Relaxed surfaces of IrMgH2 (P4/mmm)

Miller indices refer to the conventional cell with roughly a = 3.5 Å, c = 2.8 Å. A slab's termination, or an adsorbate's site, needn't be the most stable one. Unless it was free, the lattice is the bulk crystal's, which may come from another functional.

A (101) slab (28 H, 14 Ir and 14 Mg atoms), relaxed in PBEsol:
56
Lattice="4.6333 0 0 0 6.9804 0 0 0 30.3886" pbc="T T F"
H 0.891 0 7.29
H 4.176 1.757 8.013
H 4.176 5.224 8.013
Mg 1.917 1.899 8.274
Mg 1.917 5.081 8.274
Ir 4.391 0 8.464
Ir 4.312 3.49 8.512
H 2.701 0 8.9
H 3.576 3.49 10.013
Ir 2.078 0 10.565
H 2.023 1.746 10.59
Mg 4.286 1.655 10.605
H 2.023 5.234 10.59
Mg 4.286 5.325 10.605
Ir 1.96 3.49 10.657
H 0.864 0 11.82
H 0.704 3.49 11.832
Ir 4.074 0 12.889
H 4.033 1.744 12.914
Mg 1.709 1.754 12.895
Ir 3.984 3.49 12.928
Mg 1.709 5.226 12.895
H 4.033 5.236 12.914
H 2.725 0 14.012
H 2.703 3.49 14.089
Ir 1.405 0 15.17
H 1.379 1.745 15.194
Mg 3.696 1.745 15.194
Ir 1.354 3.49 15.219
H 1.379 5.235 15.194
Mg 3.696 5.235 15.194
H 0.056 0 16.299
H 0.034 3.49 16.376
Ir 3.408 0 17.461
Mg 1.05 1.736 17.494
H 3.359 1.746 17.474
Ir 3.318 3.49 17.5
Mg 1.05 5.244 17.494
H 3.359 5.234 17.474
H 2.055 0 18.556
H 1.894 3.49 18.568
Ir 0.798 0 19.731
H 0.736 1.744 19.799
Mg 3.106 1.835 19.784
Ir 0.68 3.49 19.823
Mg 3.106 5.145 19.784
H 0.736 5.236 19.799
H 3.816 0 20.376
H 0.058 3.49 21.489
Ir 3.08 0 21.876
Ir 3.001 3.49 21.925
Mg 0.842 1.591 22.115
Mg 0.842 5.389 22.115
H 3.216 1.733 22.376
H 3.216 5.247 22.376
H 1.868 3.49 23.098

A (101) slab (14 H, 7 Ir and 7 Mg atoms), relaxed in PBEsol with the first 12 atoms held:
28
Lattice="3.4902 0 0 0 4.6333 0 0 0 29.2408" pbc="T T F"
H 0 2.694 11.751
Ir 0 1.379 12.899
H 1.745 1.379 12.899
Mg 1.745 3.696 12.899
H 0 0.065 14.047
Mg 1.745 1.067 15.194
Ir 0 3.384 15.194
H 1.745 3.384 15.194
H 0 2.069 16.342
Ir 0 0.755 17.49
H 1.745 0.755 17.49
Mg 1.745 3.071 17.49
H 0 2.631 7.238
H 1.745 1.359 8.044
Mg 1.745 3.728 8.253
Ir 0 1.583 8.501
H 0 4.558 8.95
Mg 1.745 1.554 10.611
Ir 0 3.977 10.599
H 1.745 3.978 10.619
H 0 4.037 18.576
Ir 0 2.742 19.746
Mg 1.745 0.446 19.812
H 1.745 2.736 19.805
H 0 1.358 20.809
Ir 0 0.103 21.97
Mg 1.745 2.549 22.132
H 1.745 0.231 22.449

A (112) slab (32 H, 16 Ir and 16 Mg atoms), relaxed in PBEsol:
64
Lattice="4.9359 0 0 0 11.6016 0 0 0 24.6919" pbc="T T F"
H 2.993 4.205 7.145
H 1.943 10.006 7.145
H 1.119 2.026 7.58
H 3.817 7.827 7.58
Mg 2.775 0.412 7.908
Mg 2.161 6.213 7.908
H 3.691 2.437 8.331
Ir 2.091 3.424 8.271
H 1.245 8.238 8.331
Ir 2.845 9.225 8.271
Mg 4.604 4.371 8.878
Mg 0.332 10.172 8.878
Ir 0.175 1.615 9.066
Ir 4.761 7.416 9.066
H 1.443 0.504 9.759
H 3.493 6.305 9.759
H 3.956 0.556 9.891
H 0.979 6.357 9.891
Mg 2.671 2.246 10.504
Ir 2.304 5.229 10.463
Mg 2.265 8.046 10.504
Ir 2.632 11.03 10.463
H 3.692 4.227 11.033
H 1.243 10.028 11.033
Mg 0.259 0.356 11.617
Ir 0.138 3.242 11.649
H 1.216 4.562 11.6
Mg 4.677 6.156 11.617
Ir 4.798 9.043 11.649
H 3.72 10.363 11.6
H 1.447 2.159 12.34
H 3.489 7.96 12.34
H 3.915 2.144 12.352
H 1.021 7.945 12.352
Ir 2.606 1.061 13.043
Ir 2.33 6.862 13.043
Mg 2.727 3.948 13.075
H 1.252 5.543 13.092
Mg 2.209 9.749 13.075
H 3.684 11.343 13.092
H 1.224 0.076 13.659
H 3.711 5.877 13.659
Mg 0.203 2.058 14.187
Ir 0.164 4.875 14.229
Mg 4.733 7.859 14.187
Ir 4.772 10.676 14.229
H 1.488 3.748 14.801
H 3.447 9.548 14.801
H 3.911 3.799 14.932
H 1.025 9.6 14.932
Ir 2.643 2.689 15.626
Ir 2.293 8.49 15.626
Mg 2.8 5.733 15.814
Mg 2.136 11.534 15.814
Ir 4.559 0.88 16.421
H 1.223 1.867 16.361
Ir 0.377 6.68 16.421
H 3.712 7.668 16.361
Mg 0.307 3.892 16.784
Mg 4.629 9.692 16.784
H 3.587 2.278 17.112
H 1.349 8.079 17.112
H 0.525 0.098 17.547
H 4.411 5.899 17.547
